Relaxed crystal structures

Si2Te3 (P-31m), relaxed in r2SCAN+D4:
{"group": "P-31m", "cell": {"a": 6.78, "c": 7.151}, "sites": [["Si", "2c", "1/3", "2/3", 0], ["Si", "2e", 0, 0, 0.1598], ["Te", "6k", 0.3567, 0, 0.746]]}

LaTe3 (Cmcm), relaxed in r2SCAN+D4:
{"group": "Cmcm", "cell": {"a": 4.402, "b": 26.785, "c": 4.425}, "sites": [["La", "4c", 0, 0.1697, 0.25], ["Te", "4c", 0, 0.2954, 0.25], ["Te", "4c", 0, 0.5714, 0.25], ["Te", "4c", 0, 0.9285, 0.25]]}
